Relaxed point defects in ZnGaAsS (R3m)

Each is one defect in a periodic cell, named by the atoms that it adds and removes. Nearby atoms may have rearranged, and its site needn't be the most stable one. Unless it was free, the lattice is the bulk crystal's, which may come from another functional.

Zn in place of one Ga atom (As12Ga11S12Zn13, charge -1), loosely relaxed in r2SCAN:
48
Lattice="-7.8437 2.2643 -6.3875 -1.9609 -7.925 -6.3875 -9.8046 1.1321 6.3875" pbc="T T T"
Ga -9.805 -3.408 -9.64
As -11.764 -4.532 -8.825
As -7.829 -4.526 -8.834
Zn -15.654 -4.53 -6.415
Zn -11.737 -4.538 -6.389
Zn -7.856 -4.538 -6.4
Zn -13.717 -1.129 -6.384
Zn -9.804 -1.146 -6.379
S -9.797 -5.664 -5.655
S -13.713 -5.663 -5.58
S -5.884 -5.659 -5.595
S -15.68 -2.262 -5.593
S -11.764 -2.272 -5.584
S -7.84 -2.271 -5.592
S -9.816 1.122 -5.588
Zn -9.811 -5.671 -3.319
Ga -5.887 1.13 -3.257
Ga -13.714 -5.693 -3.216
Ga -5.9 -5.681 -3.229
Ga -15.668 -2.261 -3.248
Ga -11.729 -2.282 -3.215
Ga -7.868 -2.274 -3.226
Ga -3.928 -2.272 -3.238
Ga -9.815 1.121 -3.232
Ga -13.719 1.165 -3.216
As -7.867 -6.769 -2.436
As -13.716 -3.406 -2.431
As -9.791 -3.438 -2.437
As -5.884 -3.4 -2.431
As -1.968 -3.412 -2.425
As -15.683 0.004 -2.431
As -11.775 -0.01 -2.426
As -7.839 -0.003 -2.439
As -3.934 -0.006 -2.426
Zn -13.725 -3.391 -0.002
Zn -9.795 -3.376 -0.027
Zn -15.689 0.01 -0.002
Zn -11.746 0.006 0.003
Zn -7.843 0.018 -0.007
Zn -3.932 -0.003 0.008
S -11.762 -4.527 0.788
S -13.724 -1.127 0.794
S -9.801 -1.129 0.81
S -5.889 -1.135 0.801
S -15.686 2.272 0.785
Ga -9.82 -1.116 3.172
As -9.784 1.137 3.952
Zn -9.818 1.13 6.357

Zn in place of one Ga atom (As12Ga11S12Zn13, charge +1), relaxed in r2SCAN:
48
Lattice="-7.8437 2.2643 -6.3875 -1.9609 -7.925 -6.3875 -9.8046 1.1321 6.3875" pbc="T T T"
Ga -9.825 -3.376 -9.609
As -11.808 -4.548 -8.863
As -7.873 -4.518 -8.779
Zn -12.207 -4.267 -6.545
Zn -13.694 -1.238 -6.454
Zn -2.038 -7.892 -6.37
Zn -7.667 -4.562 -6.355
Zn -9.743 -1.146 -6.395
Zn -15.817 -4.501 -5.894
S -5.685 -5.687 -5.732
S -13.824 -5.639 -5.608
S -11.728 -2.256 -5.579
S -7.811 -2.287 -5.586
S -15.713 -2.244 -5.585
S -9.806 1.094 -5.556
S -9.111 -6.051 -5.137
Ga -5.857 -5.654 -3.441
Ga -13.751 1.098 -3.381
Ga -3.942 -2.288 -3.25
Ga -13.803 -5.663 -3.185
Ga -15.713 -2.224 -3.187
Ga -11.79 -2.215 -3.218
Ga -7.839 -2.241 -3.234
Ga -9.832 1.087 -3.219
Ga -5.939 1.148 -3.207
As -8.028 -6.677 -3.097
Zn -10.164 -5.423 -3.073
As -5.897 -3.451 -2.482
As -13.735 -3.377 -2.456
As -3.994 -0.021 -2.454
As -1.976 -3.392 -2.421
As -9.821 -3.247 -2.369
As -7.861 0.017 -2.377
As -15.7 0.051 -2.437
As -11.825 0.053 -2.426
Zn -13.591 -3.352 -0.044
Zn -9.823 -3.31 0.03
Zn -7.733 -0.108 0.044
Zn -3.876 -0.062 -0.038
Zn -15.664 -0.036 -0.011
Zn -11.772 -0.012 -0.011
S -5.805 -1.301 0.691
S -11.719 -4.519 0.819
S -13.706 -1.127 0.79
S -9.795 -1.059 0.821
S -15.767 2.246 0.797
Ga -9.839 -1.109 3.157
As -9.926 1.117 4.008

Zn in place of one Ga atom (As12Ga11S12Zn13, atomic moments summing to 0.6 μB), relaxed in r2SCAN:
48
Lattice="-7.8437 2.2643 -6.3875 -1.9609 -7.925 -6.3875 -9.8046 1.1321 6.3875" pbc="T T T"
Zn -9.805 -5.658 -12.758
Ga -9.794 -3.391 -9.642
As -11.776 -4.517 -8.825
As -7.837 -4.53 -8.828
Zn -15.669 -4.533 -6.401
Zn -11.753 -4.528 -6.394
Zn -7.866 -4.541 -6.399
Zn -3.928 -4.531 -6.38
Zn -13.723 -1.132 -6.369
Zn -9.81 -1.142 -6.365
Zn -5.891 -1.128 -6.385
S -9.818 -5.671 -5.667
S -13.721 -5.665 -5.591
S -5.9 -5.665 -5.599
S -15.687 -2.266 -5.593
S -11.768 -2.269 -5.589
S -7.85 -2.278 -5.596
S -9.805 1.126 -5.586
Zn -9.779 -5.654 -3.353
Ga -15.671 -2.264 -3.254
Ga -3.914 -2.264 -3.256
Ga -5.87 1.131 -3.255
Ga -13.697 -5.657 -3.249
Ga -5.901 -5.675 -3.249
Ga -11.732 -2.26 -3.231
Ga -7.857 -2.286 -3.249
Ga -9.793 1.134 -3.234
Ga -13.702 1.154 -3.231
As -7.889 -6.788 -2.425
As -13.717 -3.396 -2.424
As -9.82 -3.446 -2.428
As -5.89 -3.409 -2.42
As -1.964 -3.392 -2.414
As -15.677 -0.003 -2.427
As -11.762 -0.002 -2.422
As -7.836 -0.025 -2.44
As -3.916 -0.012 -2.414
Zn -9.8 -3.382 -0.016
Zn -11.754 0 0.006
Zn -7.841 0.01 -0.01
Zn -3.927 -0.011 0.024
S -11.769 -4.522 0.793
S -13.733 -1.134 0.791
S -9.802 -1.132 0.802
S -5.889 -1.137 0.797
S -15.684 2.26 0.793
Ga -9.78 -1.114 3.145
As -9.797 1.135 3.982
